Relaxed structures: R3m BaTiO3(11-20) on I-42d ZnGeAs2(110)

2 cells of BaTiO3(11-20) on 1 of ZnGeAs2(110), with [0001] along [1-11]; the film is strained by −0.1% and −1.5% in the plane and +0.5% along its normal. The learned potential PET-MAD placed the film on the substrate, for up to three pairs of terminations. DFT then relaxed up to 6 Å on each side of the interface, with the rest of the substrate held and the rest of the film rigid, and the same atoms of each slab alone.

The interface (24 As, 14 Ba, 12 Ge, 42 O, 14 Ti and 12 Zn atoms), relaxed in r2SCAN+rVV10:
118
Lattice="6.8673 0 0 -2.2105 6.5018 0 0 0 57.6" pbc="T T F"
As 1.345 3.976 7.033
As 5.852 0.654 7.267
Zn -0.749 3.065 7.806
Ge 1.511 6.154 7.829
Zn 2.263 3.311 9.255
As 2.325 0.848 9.38
As 4.605 4.05 9.404
Ge -2.172 6.493 9.364
As 5.754 0.795 11.388
Ge 5.752 3.236 11.392
As 1.192 4.051 11.367
Zn 1.238 6.501 11.401
Zn 0 0 13.386
As 2.3 0.815 13.388
Ge 2.328 3.251 13.386
As 4.626 4.062 13.383
Ge 3.434 0 15.385
As 5.731 0.811 15.388
Zn -1.105 3.251 15.385
As 1.195 4.066 15.383
Ge 0 0 17.384
As 2.297 0.811 17.382
Zn 2.328 3.251 17.384
As 4.629 4.066 17.387
Zn 3.434 0 19.384
As 5.734 0.815 19.381
Ge -1.105 3.251 19.384
As 1.192 4.062 19.386
Zn 0 0 21.383
As 2.3 0.815 21.386
Ge 2.328 3.251 21.383
As 4.626 4.062 21.381
Ge 3.434 0 23.383
As 5.731 0.811 23.385
Zn -1.105 3.251 23.383
As 1.195 4.066 23.38
Ge 6.865 0.003 25.388
As 2.296 0.815 25.367
Zn 2.324 3.261 25.407
As 4.629 4.07 25.366
Zn 3.393 0.036 27.39
As 5.721 0.818 27.38
Ge -1.107 3.26 27.364
As 1.183 4.094 27.407
Zn 0.137 0.005 29.282
Ge 2.405 3.114 29.28
As 4.683 4.008 29.386
As 2.456 0.747 29.468
O 1.78 3.682 30.961
O 6.212 0.49 31.108
Ba -0.689 2.932 32.124
Ba 1.645 6.156 32.146
O 1.625 1.358 32.518
Ti 2.596 2.944 32.515
O 3.983 4.586 32.478
Ti -1.986 6.248 32.484
O 3.975 2.107 33.638
O -0.554 5.362 33.675
O 6.163 0.511 33.839
O 1.629 3.779 33.774
Ba 1.51 1.332 35.222
Ti 4.87 1.316 35.177
O -0.684 3.008 35.162
Ti 0.31 4.584 35.162
Ba 3.843 4.581 35.208
O 1.644 6.263 35.172
O 3.859 2.171 36.537
O -0.685 5.421 36.543
O 6.125 0.547 36.619
O 1.598 3.791 36.611
O 1.591 1.388 38.016
Ba -0.781 2.971 38.014
Ti 2.571 2.955 38.014
O 3.919 4.639 38.016
Ti -1.968 6.206 38.014
Ba 1.547 6.221 38.014
O 6.148 0.543 39.422
O 1.609 3.794 39.422
O 3.878 2.167 39.452
O -0.661 5.418 39.452
Ba 1.488 1.345 40.856
Ti 4.84 1.329 40.855
O -0.679 3.013 40.857
Ti 0.301 4.58 40.855
Ba 3.817 4.596 40.856
O 1.65 6.264 40.857
O 6.147 0.542 42.293
O 3.878 2.169 42.263
O 1.608 3.793 42.293
O -0.661 5.42 42.263
O 1.591 1.388 43.698
Ba -0.781 2.971 43.697
Ti 2.571 2.955 43.697
O 3.919 4.639 43.698
Ti -1.968 6.206 43.697
Ba 1.547 6.221 43.697
O 6.148 0.543 45.104
O 3.878 2.167 45.134
O 1.609 3.794 45.104
O -0.661 5.418 45.134
Ba 1.504 1.349 46.506
Ba 3.832 4.6 46.506
Ti 4.836 1.351 46.557
O -0.694 3.017 46.553
Ti 0.297 4.602 46.557
O 1.635 6.268 46.553
O 6.157 0.522 47.871
O 1.618 3.773 47.871
O 3.957 2.114 48.025
O -0.582 5.365 48.025
Ti 2.508 3.086 49.28
Ti -2.031 6.336 49.28
O 1.657 1.308 49.365
O 3.985 4.559 49.365
Ba -0.738 2.979 49.527
Ba 1.59 6.23 49.527
O 6.101 0.568 50.548
O 1.562 3.819 50.548

The strained slab of R3m BaTiO3(11-20) alone (14 Ba, 42 O and 14 Ti atoms), relaxed in r2SCAN+rVV10:
70
Lattice="6.8673 0 0 -2.2105 6.5018 0 0 0 33.6" pbc="T T F"
O 6.077 0.572 7.117
O 1.538 3.823 7.118
Ba -0.742 2.986 8.155
Ba 1.587 6.237 8.154
O 1.639 1.3 8.294
O 3.967 4.55 8.294
Ti 2.517 3.112 8.368
Ti -2.022 6.363 8.368
O 3.949 2.108 9.63
O -0.59 5.359 9.63
O 6.16 0.523 9.789
O 1.621 3.774 9.789
Ba 1.506 1.355 11.141
Ti 4.835 1.36 11.104
O -0.696 3.013 11.102
Ti 0.296 4.611 11.104
Ba 3.834 4.606 11.141
O 1.632 6.264 11.102
O 3.855 2.181 12.494
O -0.684 5.432 12.494
O 6.133 0.55 12.575
O 1.594 3.801 12.575
O 1.584 1.401 13.959
Ba -0.787 2.983 13.958
Ti 2.565 2.967 13.957
O 3.913 4.651 13.959
Ti -1.974 6.218 13.957
Ba 1.541 6.234 13.958
O 6.141 0.556 15.365
O 3.871 2.18 15.395
O 1.603 3.807 15.365
O -0.668 5.431 15.395
Ti 4.834 1.342 16.799
Ba 1.482 1.358 16.799
O -0.685 3.026 16.801
Ti 0.295 4.593 16.799
Ba 3.81 4.609 16.799
O 1.643 6.277 16.801
O 6.141 0.555 18.237
O 3.872 2.181 18.207
O 1.602 3.805 18.237
O -0.667 5.432 18.207
O 1.584 1.401 19.642
Ba -0.787 2.983 19.64
Ti 2.565 2.967 19.64
O 3.913 4.651 19.642
Ti -1.974 6.218 19.64
Ba 1.541 6.234 19.64
O 6.141 0.556 21.048
O 1.603 3.807 21.048
O 3.871 2.18 21.078
O -0.668 5.431 21.078
Ba 1.497 1.362 22.449
Ba 3.826 4.612 22.449
Ti 4.83 1.364 22.501
O -0.7 3.03 22.496
Ti 0.291 4.615 22.501
O 1.628 6.28 22.496
O 6.15 0.535 23.814
O 1.612 3.785 23.814
O 3.951 2.127 23.968
O -0.588 5.378 23.968
Ti 2.502 3.098 25.224
Ti -2.037 6.349 25.224
O 1.651 1.321 25.308
O 3.979 4.572 25.308
Ba -0.745 2.991 25.471
Ba 1.584 6.242 25.471
O 6.094 0.581 26.492
O 1.555 3.831 26.492
